Relaxed structures from a DFT study of AsH3 adsorbed on Si(100)-(2×1), with one Cl on each dimer atom

They can include metastable forms and reference structures, such as a clean host or a free molecule. Learned potentials proposed many of the starting structures, and made any amorphous part.

A slab (AsCl8H19Si56), relaxed in r2SCAN+rVV10 with the first 32 atoms held:
84
Lattice="10.8715 0 0 0 10.8715 0 0 0 28" pbc="T T F"
H 0.805 0.805 5.004
H 6.24 0.804 5
H 1.913 1.913 5.004
H 7.35 1.914 5
H 3.523 3.523 5.004
H 8.958 3.522 5
H 4.63 4.63 5.004
H 10.068 4.632 5
H 0.804 6.24 5
H 6.241 6.241 5.004
H 7.348 7.348 5.004
H 1.914 7.35 5
H 3.522 8.958 5
H 8.959 8.959 5.004
H 4.632 10.068 5
H 10.066 10.066 5.004
Si 0 0 5.927
Si 5.436 0 5.927
Si 2.718 2.718 5.927
Si 8.154 2.718 5.927
Si 0 5.436 5.927
Si 5.436 5.436 5.927
Si 2.718 8.154 5.927
Si 8.154 8.154 5.927
Si 4.077 1.359 7.286
Si 9.513 1.359 7.286
Si 1.359 4.077 7.286
Si 6.795 4.077 7.286
Si 4.077 6.795 7.286
Si 9.513 6.795 7.286
Si 1.359 9.513 7.286
Si 6.795 9.513 7.286
Si 8.132 0.022 8.643
Si 5.458 2.696 8.643
Si 10.85 2.74 8.643
Si 8.176 5.414 8.642
Si 2.696 5.458 8.643
Si 0.022 8.132 8.643
Si 5.414 8.176 8.643
Si 2.74 10.85 8.643
Si 1.359 1.359 9.922
Si 4.077 4.077 9.922
Si 6.795 6.795 9.922
Si 9.513 9.513 9.922
Si 6.795 1.36 10.077
Si 9.513 4.077 10.077
Si 1.359 6.795 10.077
Si 4.077 9.513 10.077
Si 0 0 11.244
Si 2.718 2.718 11.245
Si 5.436 5.436 11.244
Si 8.155 8.154 11.243
Si 5.436 0.001 11.473
Si 8.154 2.718 11.474
Si 0 5.435 11.474
Si 2.718 8.154 11.473
Si 9.579 1.294 12.725
Si 4.011 1.425 12.725
Si 1.425 4.011 12.725
Si 6.729 4.142 12.725
Si 4.142 6.729 12.724
Si 9.447 6.86 12.724
Si 6.861 9.448 12.722
Si 1.294 9.578 12.725
Si 2.215 0.503 13.938
Si 0.504 2.214 13.938
Si 4.932 3.221 13.938
Si 3.222 4.932 13.937
Si 7.651 5.939 13.937
Si 5.941 7.65 13.933
Si 10.366 8.658 13.935
Si 8.656 10.369 13.937
Cl 2.714 0.004 15.872
Cl 0.009 2.711 15.874
Cl 5.427 2.725 15.874
Cl 2.732 5.436 15.873
Cl 8.144 5.446 15.873
Cl 5.452 8.157 15.869
Cl 10.858 8.161 15.872
Cl 8.159 10.864 15.872
H 2.404 8.03 17.666
H 3.869 6.904 18.809
As 3.352 8.329 18.809
H 2.291 7.994 19.841

A slab (AsCl8H19Si56), relaxed in r2SCAN+rVV10 with the first 32 atoms held:
84
Lattice="10.8715 0 0 0 10.8715 0 0 0 28" pbc="T T F"
H 0.805 0.805 5.004
H 6.24 0.804 5
H 1.913 1.913 5.004
H 7.35 1.914 5
H 3.523 3.523 5.004
H 8.958 3.522 5
H 4.63 4.63 5.004
H 10.068 4.632 5
H 0.804 6.24 5
H 6.241 6.241 5.004
H 7.348 7.348 5.004
H 1.914 7.35 5
H 3.522 8.958 5
H 8.959 8.959 5.004
H 4.632 10.068 5
H 10.066 10.066 5.004
Si 0 0 5.927
Si 5.436 0 5.927
Si 2.718 2.718 5.927
Si 8.154 2.718 5.927
Si 0 5.436 5.927
Si 5.436 5.436 5.927
Si 2.718 8.154 5.927
Si 8.154 8.154 5.927
Si 4.077 1.359 7.286
Si 9.513 1.359 7.286
Si 1.359 4.077 7.286
Si 6.795 4.077 7.286
Si 4.077 6.795 7.286
Si 9.513 6.795 7.286
Si 1.359 9.513 7.286
Si 6.795 9.513 7.286
Si 8.132 0.022 8.643
Si 5.458 2.697 8.643
Si 10.85 2.74 8.643
Si 8.176 5.415 8.643
Si 2.696 5.458 8.643
Si 0.021 8.133 8.643
Si 5.414 8.176 8.643
Si 2.74 10.85 8.643
Si 1.359 1.359 9.923
Si 4.077 4.077 9.922
Si 6.795 6.795 9.922
Si 9.512 9.513 9.923
Si 6.795 1.36 10.077
Si 9.513 4.077 10.077
Si 1.358 6.795 10.077
Si 4.077 9.513 10.077
Si -0.001 0.001 11.246
Si 2.718 2.718 11.245
Si 5.436 5.437 11.243
Si 8.153 8.154 11.245
Si 5.436 0.001 11.474
Si 8.154 2.718 11.474
Si -0.001 5.436 11.474
Si 2.717 8.154 11.473
Si 9.578 1.294 12.726
Si 4.011 1.425 12.725
Si 1.424 4.011 12.725
Si 6.729 4.143 12.723
Si 4.142 6.73 12.722
Si 9.446 6.861 12.725
Si 6.859 9.448 12.725
Si 1.293 9.578 12.726
Si 2.215 0.503 13.939
Si 0.504 2.215 13.938
Si 4.932 3.222 13.937
Si 3.222 4.933 13.934
Si 7.647 5.941 13.935
Si 5.937 7.652 13.936
Si 10.367 8.657 13.939
Si 8.656 10.369 13.939
Cl 2.71 0.006 15.874
Cl 0.012 2.719 15.873
Cl 5.429 2.727 15.873
Cl 2.732 5.438 15.871
Cl 8.136 5.447 15.874
Cl 5.442 8.146 15.872
Cl 10.862 8.159 15.874
Cl 8.161 10.866 15.874
H 10.507 5.276 17.822
H 1.19 4.181 18.874
As 0.67 5.606 18.879
H 10.567 5.296 19.999

A slab (AsCl8H19Si56), relaxed in r2SCAN+rVV10 with the first 32 atoms held:
84
Lattice="10.8715 0 0 0 10.8715 0 0 0 28" pbc="T T F"
H 0.805 0.805 5.004
H 6.24 0.804 5
H 1.913 1.913 5.004
H 7.35 1.914 5
H 3.523 3.523 5.004
H 8.958 3.522 5
H 4.63 4.63 5.004
H 10.068 4.632 5
H 0.804 6.24 5
H 6.241 6.241 5.004
H 7.348 7.348 5.004
H 1.914 7.35 5
H 3.522 8.958 5
H 8.959 8.959 5.004
H 4.632 10.068 5
H 10.066 10.066 5.004
Si 0 0 5.927
Si 5.436 0 5.927
Si 2.718 2.718 5.927
Si 8.154 2.718 5.927
Si 0 5.436 5.927
Si 5.436 5.436 5.927
Si 2.718 8.154 5.927
Si 8.154 8.154 5.927
Si 4.077 1.359 7.286
Si 9.513 1.359 7.286
Si 1.359 4.077 7.286
Si 6.795 4.077 7.286
Si 4.077 6.795 7.286
Si 9.513 6.795 7.286
Si 1.359 9.513 7.286
Si 6.795 9.513 7.286
Si 8.132 0.022 8.643
Si 5.458 2.697 8.643
Si 10.85 2.74 8.643
Si 8.175 5.414 8.643
Si 2.696 5.458 8.643
Si 0.022 8.132 8.643
Si 5.414 8.176 8.643
Si 2.74 10.85 8.643
Si 1.359 1.36 9.923
Si 4.077 4.078 9.922
Si 6.794 6.795 9.922
Si 9.512 9.513 9.923
Si 6.795 1.359 10.077
Si 9.513 4.077 10.077
Si 1.359 6.795 10.077
Si 4.077 9.513 10.077
Si 0 0 11.245
Si 2.718 2.719 11.244
Si 5.436 5.436 11.245
Si 8.153 8.154 11.244
Si 5.436 0 11.474
Si 8.153 2.719 11.475
Si 0 5.436 11.474
Si 2.718 8.154 11.474
Si 9.578 1.294 12.726
Si 4.012 1.426 12.724
Si 1.425 4.012 12.725
Si 6.729 4.143 12.726
Si 4.142 6.73 12.726
Si 9.446 6.86 12.724
Si 6.859 9.447 12.725
Si 1.293 9.579 12.725
Si 2.216 0.504 13.937
Si 0.504 2.216 13.937
Si 4.932 3.222 13.939
Si 3.221 4.933 13.94
Si 7.649 5.94 13.939
Si 5.938 7.651 13.94
Si 10.367 8.657 13.936
Si 8.656 10.368 13.938
Cl 2.717 0.004 15.87
Cl 0.006 2.718 15.871
Cl 5.429 2.723 15.873
Cl 2.724 5.43 15.875
Cl 8.146 5.445 15.875
Cl 5.441 8.148 15.874
Cl 10.866 8.154 15.871
Cl 8.158 10.863 15.874
H 10.743 0.247 17.698
As 0.324 10.284 18.877
H 9.774 9.833 19.158
H 0.182 0.59 19.825

A slab (AsCl8H19Si56), relaxed in r2SCAN+rVV10 with the first 32 atoms held:
84
Lattice="10.8715 0 0 0 10.8715 0 0 0 28" pbc="T T F"
H 0.805 0.805 5.004
H 6.24 0.804 5
H 1.913 1.913 5.004
H 7.35 1.914 5
H 3.523 3.523 5.004
H 8.958 3.522 5
H 4.63 4.63 5.004
H 10.068 4.632 5
H 0.804 6.24 5
H 6.241 6.241 5.004
H 7.348 7.348 5.004
H 1.914 7.35 5
H 3.522 8.958 5
H 8.959 8.959 5.004
H 4.632 10.068 5
H 10.066 10.066 5.004
Si 0 0 5.927
Si 5.436 0 5.927
Si 2.718 2.718 5.927
Si 8.154 2.718 5.927
Si 0 5.436 5.927
Si 5.436 5.436 5.927
Si 2.718 8.154 5.927
Si 8.154 8.154 5.927
Si 4.077 1.359 7.286
Si 9.513 1.359 7.286
Si 1.359 4.077 7.286
Si 6.795 4.077 7.286
Si 4.077 6.795 7.286
Si 9.513 6.795 7.286
Si 1.359 9.513 7.286
Si 6.795 9.513 7.286
Si 8.132 0.022 8.643
Si 5.458 2.696 8.643
Si 10.85 2.74 8.643
Si 8.176 5.414 8.643
Si 2.696 5.458 8.642
Si 0.022 8.132 8.643
Si 5.414 8.175 8.642
Si 2.74 10.85 8.643
Si 1.359 1.359 9.922
Si 4.077 4.077 9.922
Si 6.795 6.795 9.922
Si 9.513 9.513 9.922
Si 6.795 1.359 10.077
Si 9.513 4.077 10.077
Si 1.359 6.795 10.077
Si 4.077 9.512 10.077
Si 0 0 11.244
Si 2.719 2.719 11.243
Si 5.436 5.436 11.245
Si 8.154 8.153 11.243
Si 5.437 0 11.473
Si 8.154 2.718 11.474
Si 0.001 5.436 11.474
Si 2.719 8.153 11.473
Si 9.579 1.293 12.726
Si 4.013 1.425 12.723
Si 1.425 4.011 12.725
Si 6.729 4.142 12.725
Si 4.143 6.729 12.725
Si 9.447 6.86 12.724
Si 6.861 9.446 12.724
Si 1.294 9.577 12.723
Si 2.216 0.503 13.933
Si 0.505 2.214 13.938
Si 4.933 3.221 13.939
Si 3.222 4.932 13.939
Si 7.651 5.939 13.938
Si 5.94 7.65 13.938
Si 10.369 8.655 13.937
Si 8.658 10.366 13.936
Cl 2.725 0.006 15.867
Cl 0.014 2.711 15.874
Cl 5.429 2.724 15.873
Cl 2.724 5.429 15.873
Cl 8.148 5.442 15.873
Cl 5.443 8.147 15.873
Cl 10.868 8.158 15.871
Cl 8.155 10.863 15.871
H 10.616 10.779 17.811
H 1.311 9.568 18.702
As 0.733 0.078 18.947
H 10.611 10.4 19.955
